Relaxed point defects in TeLa2H2F2 (R-3m)

Each is one defect in a periodic cell, named by the atoms that it adds and removes. Nearby atoms may have rearranged, and its site needn't be the most stable one. Unless it was free, the lattice is the bulk crystal's, which may come from another functional.

One F vacancy (F13H14La14Te7, charge +1), loosely relaxed in r2SCAN:
48
Lattice="-2.105 -6.0765 8.0548 -6.3149 -1.2153 -8.0548 4.2099 -4.8612 -8.0548" pbc="T T T"
H -2.103 -6.075 -12.809
La -2.099 -6.073 -10.35
Te -2.098 -8.49 -8.019
Te -4.186 -4.875 -8.023
Te -0.019 -4.869 -8.019
La -2.1 -11.033 -5.794
La 0.075 -7.355 -5.767
La -4.297 -7.33 -5.765
La -6.39 -3.614 -5.796
La -2.082 -3.56 -5.756
La 2.179 -3.603 -5.797
F -4.126 -9.722 -5.493
F -0.059 -9.75 -5.466
F -6.306 -6.02 -5.471
F 2.065 -6.008 -5.496
F -4.245 -2.513 -5.492
F 0.055 -2.469 -5.461
H -2.109 -8.001 -4.767
H -3.775 -5.107 -4.764
H -0.423 -5.116 -4.766
H -2.101 -10.904 -3.405
H -4.246 -7.31 -3.358
H 0.038 -7.313 -3.357
H -6.281 -3.667 -3.404
H 2.076 -3.666 -3.407
H -2.094 -3.607 -3.357
F -4.21 -9.728 -2.505
F 0.001 -9.725 -2.484
F -6.309 -6.07 -2.481
F -2.099 -6.077 -2.499
F 2.119 -6.075 -2.503
F -4.21 -2.423 -2.504
F 0.009 -2.432 -2.483
La -6.308 -8.507 -2.313
La -2.102 -8.493 -2.347
La 2.11 -8.498 -2.309
La -4.191 -4.862 -2.343
La -0.002 -4.865 -2.338
La -2.106 -1.215 -2.311
Te -4.186 -7.285 -0.01
Te -0.018 -7.281 -0.01
Te -2.101 -3.67 -0.011
La -2.107 -6.08 2.314
H -4.205 -7.334 3.302
H 0.035 -7.265 3.301
H -2.143 -3.63 3.3
H -2.1 -6.076 4.698
Te -2.102 -6.079 8.043

One F vacancy (F13H14La14Te7, charge -1), relaxed in r2SCAN:
48
Lattice="-2.105 -6.0765 8.0548 -6.3149 -1.2153 -8.0548 4.2099 -4.8612 -8.0548" pbc="T T T"
H -2.098 -6.07 -12.75
H -2.087 -8.515 -11.427
H -4.217 -4.874 -11.422
H -0.005 -4.852 -11.42
La -2.096 -6.076 -10.349
Te -2.083 -8.49 -8.053
Te -4.206 -4.888 -8.051
Te 0.001 -4.869 -8.059
La -2.084 -10.966 -5.758
La -4.182 -7.292 -5.781
La -0.02 -7.277 -5.782
La -6.351 -3.661 -5.761
La -2.115 -3.674 -5.79
La 2.11 -3.624 -5.764
F -4.189 -9.751 -5.556
F 0.017 -2.429 -5.556
F 0.001 -9.743 -5.542
F -6.33 -6.071 -5.536
F 2.112 -6.036 -5.527
F -4.251 -2.446 -5.546
H -2.096 -8.351 -4.732
H -4.05 -4.956 -4.744
H -0.155 -4.936 -4.744
H -4.209 -7.294 -3.363
H 0.005 -7.287 -3.357
H -2.099 -3.646 -3.365
F -4.208 -9.73 -2.51
F 0.011 -9.725 -2.523
F -6.318 -6.077 -2.516
F 2.12 -6.075 -2.516
F -4.205 -2.425 -2.524
F 0.01 -2.417 -2.508
F -2.094 -6.074 -2.427
La -6.295 -8.499 -2.294
La -2.102 -8.487 -2.333
La 2.103 -8.493 -2.29
La -4.191 -4.869 -2.343
La -0.005 -4.853 -2.347
La -2.102 -1.224 -2.291
Te -4.206 -7.287 -0.02
Te 0.002 -7.293 -0.015
Te -2.104 -3.652 -0.02
Te 0 -0.003 0
La -2.101 -6.082 2.302
H -4.22 -7.287 3.374
H -0.004 -7.309 3.381
H -2.082 -3.634 3.374
H -2.105 -6.078 4.71

One H vacancy (F14H13La14Te7, charge +1), loosely relaxed in r2SCAN:
48
Lattice="-2.105 -6.0765 8.0548 -6.3149 -1.2153 -8.0548 4.2099 -4.8612 -8.0548" pbc="T T T"
Te -2.105 -6.075 -16.097
H -2.098 -8.427 -11.458
H -4.143 -4.908 -11.456
H -0.075 -4.896 -11.458
La -2.101 -6.068 -10.274
Te -2.086 -8.492 -8.053
Te -4.205 -4.883 -8.053
Te -0.027 -4.852 -8.054
La -1.981 -10.872 -5.814
La -6.321 -3.786 -5.813
La 1.984 -3.575 -5.823
La -4.179 -7.38 -5.74
La 0.054 -7.22 -5.744
La -2.2 -3.634 -5.742
F 0.054 -9.661 -5.545
F -6.292 -6.154 -5.544
F -2.109 -6.078 -5.538
F -0.08 -2.416 -5.545
F -4.204 -9.95 -5.412
F 2.293 -5.96 -5.413
F -4.408 -2.322 -5.415
H -2.109 -8.521 -4.74
H 0.012 -4.857 -4.742
H -4.218 -4.847 -4.741
H -4.206 -7.326 -3.357
H 0.032 -7.267 -3.359
H -2.14 -3.628 -3.359
F -0.017 -9.723 -2.54
F -6.307 -6.055 -2.542
F -2.102 -6.072 -2.526
F 0.015 -2.441 -2.539
F -4.214 -9.729 -2.447
F 2.124 -6.071 -2.441
F -4.216 -2.414 -2.446
La -6.317 -8.492 -2.313
La -2.111 -8.501 -2.323
La 2.101 -8.51 -2.313
La 0.009 -4.864 -2.325
La -4.205 -4.848 -2.326
La -2.092 -1.212 -2.311
Te -4.205 -7.297 -0.015
Te 0.005 -7.281 -0.015
Te -2.115 -3.647 -0.015
La -2.107 -6.079 2.286
H -4.255 -7.262 3.317
H 0.004 -7.344 3.317
H -2.059 -3.616 3.316
H -2.105 -6.075 4.697

One H vacancy (F14H13La14Te7, charge -1), loosely relaxed in r2SCAN:
48
Lattice="-2.105 -6.0765 8.0548 -6.3149 -1.2153 -8.0548 4.2099 -4.8612 -8.0548" pbc="T T T"
H -2.094 -8.521 -11.384
H -4.228 -4.858 -11.386
H 0.013 -4.842 -11.388
La -2.106 -6.07 -10.438
Te -2.102 -8.502 -8.064
Te -4.209 -4.861 -8.063
Te -0.001 -4.855 -8.067
La -4.22 -7.268 -5.754
La -0.018 -7.318 -5.754
La -2.079 -3.651 -5.753
La -6.314 -3.587 -5.75
La -2.159 -10.972 -5.744
La 2.153 -3.682 -5.74
F -4.217 -9.661 -5.584
F -2.104 -6.076 -5.556
F 2.048 -6.11 -5.592
F -4.156 -2.463 -5.582
F -0.004 -9.733 -5.516
F -6.322 -6.07 -5.527
F 0.007 -2.427 -5.527
H -2.107 -8.483 -4.695
H -4.191 -4.872 -4.696
H -0.024 -4.875 -4.701
H -2.092 -3.655 -3.353
H -4.213 -7.273 -3.348
H -0.014 -7.3 -3.345
F -4.206 -9.704 -2.537
F 0.013 -9.711 -2.499
F -6.311 -6.087 -2.501
F -2.102 -6.072 -2.518
F 2.091 -6.082 -2.543
F -4.194 -2.434 -2.529
F -0.012 -2.422 -2.504
La -6.318 -8.516 -2.305
La -2.102 -8.505 -2.316
La 2.119 -8.499 -2.301
La -4.21 -4.853 -2.31
La 0.006 -4.851 -2.311
La -2.111 -1.199 -2.303
Te -4.198 -7.293 -0.008
Te -0.003 -7.282 -0.006
Te -2.115 -3.652 -0.009
La -2.105 -6.079 2.316
H -4.186 -7.298 3.365
H -0.007 -7.266 3.368
H -2.118 -3.656 3.369
H -2.106 -6.072 4.716
Te -2.104 -6.073 8.043

One Te vacancy (F14H14La14Te6, charge +2), loosely relaxed in r2SCAN:
48
Lattice="-2.105 -6.0765 8.0548 -6.3149 -1.2153 -8.0548 4.2099 -4.8612 -8.0548" pbc="T T T"
H -2.103 -6.084 -12.723
La -2.106 -6.081 -10.33
Te -2.102 -8.553 -8.065
Te 0.018 -4.851 -8.063
Te -4.232 -4.848 -8.063
F -4.203 -9.885 -5.808
La -4.181 -7.353 -5.78
La 0.03 -7.247 -5.776
F 2.234 -5.999 -5.809
La -2.166 -3.648 -5.781
F -4.352 -2.357 -5.832
La -2.023 -10.893 -5.68
La -6.31 -3.74 -5.677
La 2.022 -3.613 -5.678
F -2.109 -6.082 -5.538
F 0.037 -9.704 -5.442
F -6.308 -6.122 -5.442
F -0.037 -2.414 -5.443
H -6.205 -8.594 -4.753
H 2.128 -8.384 -4.755
H -2.236 -1.275 -4.758
H -2.185 -8.556 -4.71
H 0.08 -4.916 -4.706
H -4.202 -4.754 -4.71
H -0.002 -7.406 -3.358
H -4.286 -7.244 -3.363
H -2.023 -3.602 -3.36
H -1.973 -10.888 -3.312
H -6.331 -3.778 -3.314
H 1.999 -3.564 -3.317
F -4.171 -9.745 -2.627
F 2.103 -6.038 -2.629
F -4.242 -2.455 -2.628
F -2.099 -6.079 -2.534
La -6.229 -8.548 -2.393
La 2.103 -8.42 -2.393
La -2.18 -1.267 -2.392
La -2.04 -8.512 -2.294
F -6.44 -6.162 -2.263
La -4.237 -4.912 -2.299
La -0.025 -4.807 -2.293
F -0.003 -2.277 -2.262
F 0.144 -9.803 -2.238
Te -4.226 -7.308 -0.007
Te 0.031 -7.311 -0.007
Te -2.108 -3.609 -0.008
La -2.1 -6.078 2.255
H -2.102 -6.072 4.654

One Te vacancy (F14H14La14Te6, charge +1, atomic moments summing to 0.3 μB), loosely relaxed in r2SCAN:
48
Lattice="-2.105 -6.0765 8.0548 -6.3149 -1.2153 -8.0548 4.2099 -4.8612 -8.0548" pbc="T T T"
H -2.102 -6.084 -12.797
H -2.116 -8.554 -11.394
H -4.247 -4.833 -11.401
H 0.053 -4.847 -11.395
La -2.106 -6.081 -10.361
Te -2.112 -8.551 -8.064
Te 0.023 -4.871 -8.064
Te -4.224 -4.846 -8.066
La -4.198 -7.32 -5.763
La 0.008 -7.281 -5.766
La -2.126 -3.648 -5.763
La -2.072 -10.925 -5.727
F -4.208 -9.787 -5.658
F 2.15 -6.053 -5.658
La -6.313 -3.683 -5.729
La 2.075 -3.638 -5.728
F -4.263 -2.406 -5.681
F 0.015 -9.723 -5.512
F -6.312 -6.093 -5.503
F -2.109 -6.081 -5.548
F -0.009 -2.425 -5.508
H -2.133 -8.536 -4.713
H 0.037 -4.881 -4.714
H -4.209 -4.812 -4.713
H -4.243 -7.279 -3.358
H 0.003 -7.347 -3.356
H -2.072 -3.624 -3.358
F -4.197 -9.734 -2.562
F 2.106 -6.066 -2.567
F -4.222 -2.438 -2.56
F -2.097 -6.078 -2.524
F 0.055 -9.755 -2.389
F -6.359 -6.107 -2.413
F 0.003 -2.373 -2.413
La -6.281 -8.521 -2.343
La -2.08 -8.511 -2.306
La 2.104 -8.476 -2.344
La -4.215 -4.88 -2.31
La -0.008 -4.839 -2.306
La -2.134 -1.236 -2.343
Te -4.226 -7.29 -0.007
Te 0.018 -7.312 -0.005
Te -2.096 -3.611 -0.009
La -2.099 -6.078 2.291
H -4.258 -7.312 3.324
H 0.042 -7.329 3.329
H -2.091 -3.606 3.323
H -2.104 -6.074 4.726

One La vacancy (F14H14La13Te7, charge -3), loosely relaxed in r2SCAN:
48
Lattice="-2.105 -6.0765 8.0548 -6.3149 -1.2153 -8.0548 4.2099 -4.8612 -8.0548" pbc="T T T"
H -2.109 -6.081 -13.074
Te -2.105 -8.534 -8.009
Te -4.244 -4.855 -8.006
Te 0.031 -4.837 -8.007
La -4.222 -7.267 -5.77
La -0.032 -7.32 -5.764
La -2.078 -3.663 -5.775
La -2.172 -10.95 -5.723
La 2.138 -3.705 -5.711
La -6.295 -3.596 -5.713
F 2.079 -6.124 -5.552
F -4.241 -9.694 -5.538
F -0.011 -9.744 -5.502
F -6.331 -6.069 -5.504
F -2.112 -6.081 -5.526
F -4.171 -2.431 -5.546
F 0.013 -2.431 -5.499
H -2.138 -8.492 -4.717
H 0 -4.894 -4.712
H -4.181 -4.845 -4.712
H -1.84 -10.759 -3.422
H -0.156 -7.346 -3.414
H -4.186 -7.146 -3.408
H -6.297 -3.967 -3.419
H -1.994 -3.751 -3.411
H 1.816 -3.509 -3.42
F -4.21 -9.536 -2.615
F 1.943 -6.174 -2.632
F -4.042 -2.519 -2.626
F 0.072 -9.672 -2.398
F -6.304 -6.161 -2.394
F -2.108 -6.074 -2.418
F -0.075 -2.399 -2.396
La -6.307 -8.592 -2.279
La -2.12 -8.542 -2.313
La 2.178 -8.46 -2.282
La 0.04 -4.864 -2.315
La -4.23 -4.823 -2.31
La -2.176 -1.177 -2.282
Te -4.197 -7.29 0.038
Te -0.007 -7.291 0.034
Te -2.113 -3.659 0.036
La -2.11 -6.083 2.341
H -4.174 -7.31 3.364
H 0 -7.247 3.37
H -2.14 -3.671 3.367
H -2.111 -6.083 4.679
Te -2.104 -6.083 8.038

One La vacancy (F14H14La13Te7, charge -2, atomic moments summing to 0.6 μB), loosely relaxed in r2SCAN:
48
Lattice="-2.105 -6.0765 8.0548 -6.3149 -1.2153 -8.0548 4.2099 -4.8612 -8.0548" pbc="T T T"
H -2.098 -6.072 -13.041
Te -0.033 -4.91 -8.058
Te -2.105 -8.453 -8.048
Te -4.215 -4.875 -8.004
La -2.147 -10.96 -5.676
La -4.218 -7.255 -5.734
La -0.004 -7.33 -5.719
La -2.086 -3.655 -5.737
La -6.292 -3.596 -5.699
F -4.209 -9.684 -5.556
F 2.087 -6.103 -5.573
La 2.176 -3.69 -5.632
F -4.175 -2.429 -5.55
F -0.01 -9.749 -5.499
F -6.331 -6.071 -5.503
F -2.094 -6.08 -5.527
F 0.023 -2.453 -5.522
H -2.124 -8.486 -4.726
H 0.011 -4.905 -4.711
H -4.17 -4.846 -4.72
H -1.852 -10.773 -3.413
H -0.139 -7.368 -3.385
H -4.187 -7.141 -3.396
H -6.308 -3.978 -3.425
H -1.98 -3.723 -3.399
H 1.82 -3.499 -3.378
F 1.937 -6.162 -2.652
F -4.219 -9.547 -2.637
F -4.063 -2.521 -2.642
F 0.05 -9.689 -2.397
F -6.319 -6.155 -2.374
F -2.102 -6.075 -2.43
F -0.068 -2.389 -2.372
La -6.308 -8.587 -2.278
La -2.138 -8.539 -2.347
La 2.154 -8.452 -2.33
La 0.035 -4.853 -2.309
La -4.233 -4.832 -2.333
La -2.18 -1.199 -2.333
Te 2.067 -10.885 -0.009
Te -4.207 -7.286 0.037
Te -0.012 -7.342 0.036
Te -2.118 -3.645 0.034
La -2.104 -6.09 2.323
H -4.171 -7.32 3.342
H -2.154 -3.66 3.346
H 0.009 -7.268 3.373
H -2.118 -6.083 4.68

One interstitial F atom (F15H14La14Te7, charge +1), loosely relaxed in r2SCAN:
50
Lattice="-2.105 -6.0765 8.0548 -6.3149 -1.2153 -8.0548 4.2099 -4.8612 -8.0548" pbc="T T T"
H -2.182 -6.059 -12.837
H -4.196 -4.799 -11.482
H -2.208 -8.499 -11.448
H -0.083 -4.889 -11.446
La -2.177 -6.064 -10.375
Te -2.234 -8.542 -8.112
Te -4.258 -4.855 -8.065
Te 4.128 -4.886 -8.067
Te -0.052 -4.884 -8.039
La -0.218 -7.496 -5.862
La 2.143 -3.462 -5.868
La -2.192 -11.006 -5.789
La -4.251 -7.244 -5.767
La -6.368 -3.701 -5.784
La -2.193 -3.612 -5.791
F -0.093 -9.826 -5.563
F -4.219 -9.67 -5.559
F -4.3 -2.471 -5.564
F -2.138 -6.055 -5.513
F -0.043 -2.475 -5.534
F 1.945 -6.056 -5.335
H -2.143 -8.518 -4.769
H 1.123 -5.567 -4.775
H -4.304 -4.862 -4.753
H -2.17 -1.287 -4.739
F 0.154 -4.955 -4.575
H -0.077 -7.395 -3.437
H -4.261 -7.278 -3.374
H -2.157 -3.674 -3.373
F -6.387 -6.077 -2.551
F -0.071 -9.754 -2.508
F -4.259 -9.713 -2.513
F -2.15 -6.083 -2.473
F 1.979 -6.043 -2.55
F -4.297 -2.454 -2.533
F -0.067 -2.436 -2.486
La 2.013 -8.514 -2.361
La -6.374 -8.5 -2.324
La -2.165 -8.526 -2.329
La -4.271 -4.879 -2.316
La -2.198 -1.227 -2.321
La -0.105 -4.817 -2.147
Te -4.276 -7.301 -0.021
Te -0.053 -7.27 -0.027
Te -2.206 -3.636 0.022
La -2.172 -6.115 2.269
F -0.071 -4.883 2.484
H -0.044 -7.287 3.286
H -2.204 -3.693 3.282
H -2.172 -6.097 4.681

One interstitial F atom (F15H14La14Te7, charge -1), relaxed in r2SCAN:
50
Lattice="-2.105 -6.0765 8.0548 -6.3149 -1.2153 -8.0548 4.2099 -4.8612 -8.0548" pbc="T T T"
H -2.156 -6.051 -12.81
H -0.034 -4.866 -11.48
H -2.191 -8.42 -11.448
La -2.139 -6.009 -10.414
Te -2.146 -8.464 -8.13
Te -4.28 -4.791 -8.136
Te -0.009 -4.773 -8.142
F -2.111 -5.937 -6
La -2.119 -10.891 -5.822
La -0.089 -7.225 -5.804
La -6.373 -3.585 -5.779
La -2.127 -3.57 -5.823
La 2.07 -3.587 -5.803
F 0.026 -9.683 -5.655
La -4.163 -7.253 -5.661
F -4.253 -9.696 -5.577
F -6.335 -6.02 -5.567
F 2.033 -6.012 -5.567
F -4.252 -2.397 -5.59
F -0.035 -2.374 -5.591
H -2.046 -8.719 -4.885
H 2.088 -8.436 -4.738
F -4.226 -4.819 -4.686
H -0.105 -4.818 -4.749
H -2.61 -7.002 -4.113
H -0.093 -7.188 -3.401
H -2.115 -3.595 -3.399
H 2.048 -3.594 -3.412
H -4.453 -7.281 -3.265
F -4.251 -9.681 -2.593
F -0.037 -9.641 -2.616
F 2.051 -6.007 -2.557
F -4.244 -2.39 -2.553
F -0.058 -2.353 -2.575
La -2.167 -8.356 -2.493
F -6.388 -5.983 -2.52
La -2.155 -1.125 -2.367
La -6.358 -8.437 -2.341
La 2.046 -8.432 -2.344
La -4.251 -4.812 -2.31
La -0.04 -4.772 -2.328
F -2.133 -5.912 -2.19
Te 2.05 -10.879 -0.047
Te -4.252 -7.256 -0.027
Te -0.017 -7.241 -0.032
Te -2.146 -3.523 -0.007
La -2.102 -6.016 2.248
H -0.044 -7.255 3.323
H -4.247 -7.233 3.293
H -2.144 -6.012 4.644

One interstitial H atom (F14H15La14Te7, charge +1), loosely relaxed in r2SCAN:
50
Lattice="-2.105 -6.0765 8.0548 -6.3149 -1.2153 -8.0548 4.2099 -4.8612 -8.0548" pbc="T T T"
H -2.115 -6.105 -12.774
H -0.01 -4.866 -11.401
H -4.195 -4.849 -11.395
La -2.068 -5.986 -10.344
Te -2.106 -8.489 -8.061
Te -4.186 -4.843 -8.048
Te 0.007 -4.836 -8.05
La -6.394 -3.565 -5.939
La -4.225 -7.351 -5.767
La -2.078 -10.951 -5.745
La -0.057 -7.264 -5.742
La -2.041 -3.588 -5.749
La 2.106 -3.627 -5.75
F -6.265 -6.013 -5.556
F 2.055 -6.045 -5.599
F -4.211 -2.452 -5.569
F -4.194 -9.742 -5.538
F 0.01 -9.699 -5.541
F -2.215 -5.999 -5.454
F 0.029 -2.382 -5.534
H -2.101 -8.48 -4.724
H -0.007 -4.836 -4.718
H -4.458 -4.67 -4.5
H -5.22 -4.239 -4.042
H -6.03 -3.784 -3.554
H 0.026 -7.275 -3.343
H -4.179 -7.22 -3.345
H -2.111 -3.647 -3.339
F 2.229 -6.112 -2.599
F -4.204 -9.668 -2.522
F -0.007 -9.719 -2.527
F -2.043 -6.063 -2.456
F -6.29 -6.018 -2.484
F -4.22 -2.439 -2.486
F 0.013 -2.414 -2.519
La -6.317 -8.46 -2.31
La -2.09 -8.481 -2.312
La 2.07 -8.523 -2.311
La 0.073 -4.849 -2.317
La -2.103 -1.209 -2.316
La -4.118 -4.89 -2.112
Te 2.107 -10.884 -0.029
Te -4.19 -7.302 0.025
Te 0.02 -7.274 -0.009
Te -2.094 -3.619 -0.001
La -2.072 -6.024 2.307
H -4.206 -7.286 3.34
H 0.034 -7.243 3.339
H -2.08 -3.605 3.339
H -2.077 -6.037 4.711

One interstitial H atom (F14H15La14Te7, charge -1), relaxed in r2SCAN:
50
Lattice="-2.105 -6.0765 8.0548 -6.3149 -1.2153 -8.0548 4.2099 -4.8612 -8.0548" pbc="T T T"
H -2.034 -6.115 -12.75
H -4.208 -4.86 -11.416
H -0.008 -4.916 -11.419
H -2.349 -8.542 -11.28
La -2.094 -6.097 -10.351
F 0.032 -7.19 -10.152
Te -4.195 -4.882 -8.092
Te -2.115 -8.52 -8.034
Te 0.002 -4.797 -8.022
F -4.147 -2.367 -5.956
La -2.099 -10.935 -5.785
La -4.184 -7.292 -5.775
La 0.043 -7.291 -5.76
La -2.126 -3.637 -5.774
La 2.095 -3.644 -5.742
F -2.04 -6.09 -5.607
La -6.218 -3.64 -5.618
F -4.212 -9.747 -5.524
F -0.002 -9.723 -5.548
F -6.31 -6.099 -5.518
F 2.128 -6.069 -5.511
F -0.015 -2.416 -5.524
H -4.109 -5.073 -4.835
H -2.101 -8.495 -4.708
H 0.019 -4.842 -4.691
H -4.751 -3.329 -4.023
H -4.205 -7.345 -3.377
H -0.003 -7.285 -3.358
H -2.164 -3.582 -3.362
F -2.103 -6.042 -2.571
F -4.198 -9.734 -2.507
F -0.031 -9.71 -2.535
F -6.312 -6.084 -2.536
F 2.064 -6.047 -2.46
F 0.003 -2.422 -2.517
La -4.232 -4.751 -2.434
La -6.297 -8.492 -2.303
La -2.118 -8.465 -2.316
La 2.095 -8.498 -2.286
La -0.009 -4.845 -2.295
La -2.095 -1.188 -2.275
Te 2.077 -10.928 -0.013
Te -4.17 -7.252 -0.043
Te -0.014 -7.285 0.004
Te -2.071 -3.655 0.019
La -2.098 -6.063 2.309
H -4.258 -7.301 3.355
H -0.003 -7.313 3.354
H -2.125 -3.669 3.372
H -2.118 -6.075 4.703

One interstitial Te atom (F14H14La14Te8, charge -2), loosely relaxed in r2SCAN:
50
Lattice="-2.105 -6.0765 8.0548 -6.3149 -1.2153 -8.0548 4.2099 -4.8612 -8.0548" pbc="T T T"
H -2.434 -6.026 -12.693
H -2.378 -8.743 -11.502
La -2.141 -6.076 -10.29
F -0.016 -7.315 -9.418
Te -4.251 -5.032 -8.072
Te -2.291 -8.599 -8.046
Te 0.023 -4.716 -8.034
F -4.221 -2.415 -6.701
La -0.015 -7.321 -5.881
La -2.111 -10.941 -5.826
La -6.377 -3.67 -5.825
La -2.085 -3.691 -5.817
F -0.033 -9.697 -5.67
La -4.223 -7.327 -5.695
F -2.06 -6.113 -5.685
F 2.045 -6.135 -5.657
La 2.081 -3.651 -5.702
F -4.226 -9.747 -5.47
F -6.313 -6.092 -5.471
F -0.009 -2.44 -5.467
H -2.112 -8.462 -4.754
H 0.034 -4.9 -4.754
H -4.095 -5.217 -4.603
Te -4.226 -2.469 -4.033
H -2.198 -10.659 -3.423
H -0.01 -7.313 -3.447
H -1.805 -3.745 -3.421
H -4.219 -7.379 -3.294
H 2.039 -3.634 -3.303
F -0.015 -9.733 -2.58
F -2.1 -6.098 -2.576
F 2.086 -6.092 -2.572
F -4.27 -9.732 -2.394
La -2.109 -8.514 -2.357
La 2.081 -8.524 -2.362
F -6.302 -6.137 -2.401
La -0.001 -4.88 -2.353
F 0.026 -2.399 -2.405
La -6.322 -8.518 -2.18
La -4.213 -4.916 -2.229
La -2.088 -1.218 -2.247
Te 1.945 -10.846 -0.028
Te -0.01 -7.308 0.002
Te -4.04 -7.248 -0.012
Te -1.977 -3.771 0.016
La -2.101 -6.087 2.354
H -2.178 -3.694 3.289
H -0.004 -7.304 3.441
H -3.992 -7.073 3.426
H -2.057 -6.06 4.754

One interstitial Te atom (F14H14La14Te8, charge -1, atomic moments summing to 0.8 μB), relaxed in r2SCAN:
50
Lattice="-2.105 -6.0765 8.0548 -6.3149 -1.2153 -8.0548 4.2099 -4.8612 -8.0548" pbc="T T T"
H -2.403 -5.993 -12.698
H -2.376 -8.737 -11.494
H -4.255 -4.859 -11.364
La -2.203 -6.025 -10.323
F -0.006 -7.288 -9.683
Te -2.221 -8.553 -8.057
Te -4.252 -4.972 -8.068
Te 0.024 -4.781 -8.041
F -4.228 -2.441 -6.433
La -2.12 -10.855 -5.788
La -0.011 -7.32 -5.828
La -6.435 -3.722 -5.801
La -2.022 -3.727 -5.788
La -4.227 -7.319 -5.719
La 2.09 -3.654 -5.724
F -0.021 -9.704 -5.63
F -2.071 -6.122 -5.637
F 2.051 -6.122 -5.625
F -4.233 -9.724 -5.498
F -6.333 -6.112 -5.5
F 0.005 -2.45 -5.49
H -2.114 -8.486 -4.748
H 0.025 -4.898 -4.749
H -4.148 -5.199 -4.63
Te -4.226 -2.463 -4.03
H -2.183 -10.663 -3.412
H -0.01 -7.311 -3.408
H -1.822 -3.768 -3.421
H -4.222 -7.349 -3.304
F -0.001 -9.724 -2.563
F -2.101 -6.113 -2.56
F 2.079 -6.084 -2.561
F -4.261 -9.713 -2.426
F -6.321 -6.136 -2.427
F 0.031 -2.415 -2.43
La -2.105 -8.52 -2.334
La 2.085 -8.511 -2.342
La -4.218 -4.994 -2.267
La -0.009 -4.882 -2.331
La -2.018 -1.179 -2.271
La -6.324 -8.519 -2.228
Te 2.02 -10.869 -0.013
Te -4.11 -7.287 -0.002
Te -0.009 -7.312 -0.002
Te -2.051 -3.745 0.003
La -2.106 -6.1 2.331
H -2.159 -3.686 3.303
H -0.005 -7.307 3.41
H -3.978 -7.108 3.421
H -2.078 -6.076 4.752

One interstitial La atom (F14H14La15Te7, charge +3), loosely relaxed in r2SCAN:
50
Lattice="-2.105 -6.0765 8.0548 -6.3149 -1.2153 -8.0548 4.2099 -4.8612 -8.0548" pbc="T T T"
H -1.994 -6.201 -12.69
H -0.047 -5.04 -11.481
H -4.197 -4.875 -11.354
La -2.31 -5.942 -10.157
F -0.007 -7.303 -9.886
Te -2.188 -8.474 -8.059
Te -4.308 -4.918 -8.053
Te 0.076 -4.837 -8.058
Te -4.209 -12.088 -8.046
F -4.205 -2.446 -6.232
La -2.089 -10.714 -5.961
La -1.924 -3.812 -5.955
La -6.556 -3.772 -5.95
La -4.257 -7.35 -5.733
La -0.015 -7.313 -5.746
La 2.08 -3.626 -5.731
F 0.03 -9.745 -5.559
F -2.142 -6.13 -5.564
F 2.069 -6.069 -5.563
F -4.228 -9.756 -5.498
F -6.316 -6.103 -5.501
F -0.023 -2.44 -5.496
H -2.098 -8.541 -4.757
H -0.032 -4.885 -4.755
H -4.198 -4.706 -4.643
H -2.274 -1.294 -4.632
La -4.227 -2.441 -4.032
H -6.169 -3.598 -3.42
H -2.253 -3.554 -3.426
H -4.237 -7.291 -3.305
H -0.009 -7.31 -3.349
F -0.018 -9.736 -2.554
F -2.107 -6.078 -2.569
F 2.106 -6.104 -2.556
F -4.197 -9.701 -2.492
F -6.363 -6.088 -2.5
F 0.014 -2.481 -2.496
La -6.319 -8.52 -2.31
La -2.078 -8.487 -2.329
La 2.051 -8.509 -2.326
La 0.004 -4.922 -2.327
La -4.243 -5.115 -2.107
La -1.883 -1.131 -2.104
Te -4.14 -7.356 -0.005
Te -0.012 -7.311 -0.001
Te -2.126 -3.754 -0.009
La -2.072 -6.114 2.327
H -0.009 -7.314 3.349
H -2.106 -3.643 3.3
H -2.121 -6.119 4.755

One interstitial La atom (F14H14La15Te7, charge +2, atomic moments summing to 0.7 μB), loosely relaxed in r2SCAN:
50
Lattice="-2.105 -6.0765 8.0548 -6.3149 -1.2153 -8.0548 4.2099 -4.8612 -8.0548" pbc="T T T"
H -1.998 -6.191 -12.716
H -0.045 -5.028 -11.48
H -1.969 -8.443 -11.389
H -4.204 -4.877 -11.37
La -2.281 -5.979 -10.174
F -0.009 -7.304 -9.841
Te -4.222 -12.065 -8.061
Te -4.295 -4.939 -8.064
Te 0.07 -4.821 -8.051
Te -2.204 -8.494 -8.045
F -4.222 -2.458 -6.272
La -2.096 -10.748 -5.951
La -1.952 -3.781 -5.939
La -6.498 -3.741 -5.938
La -0.011 -7.313 -5.762
La -4.251 -7.344 -5.717
La 2.081 -3.63 -5.735
F 0.024 -9.743 -5.563
F -2.136 -6.127 -5.568
F 2.071 -6.065 -5.571
F -4.234 -9.757 -5.49
F -6.308 -6.102 -5.497
F -0.012 -2.431 -5.5
H -2.097 -8.538 -4.75
H -0.027 -4.884 -4.742
H -2.263 -1.311 -4.72
H -4.189 -4.722 -4.63
La -4.219 -2.451 -4.028
H -0.016 -7.313 -3.355
H -2.237 -3.563 -3.395
H -4.238 -7.296 -3.315
F -0.027 -9.733 -2.561
F -2.097 -6.079 -2.569
F 2.092 -6.11 -2.559
F -4.2 -9.712 -2.491
F -6.358 -6.089 -2.496
F 0.016 -2.473 -2.488
La -6.319 -8.519 -2.304
La -2.089 -8.493 -2.338
La 2.058 -8.514 -2.323
La 0.003 -4.905 -2.316
La -4.235 -5.089 -2.112
La -1.945 -1.16 -2.129
Te -4.138 -7.339 -0.017
Te -0.009 -7.313 -0.002
Te -2.115 -3.767 0.001
La -2.077 -6.102 2.316
H -2.118 -3.642 3.322
H -0.007 -7.308 3.353
H -2.114 -6.116 4.742
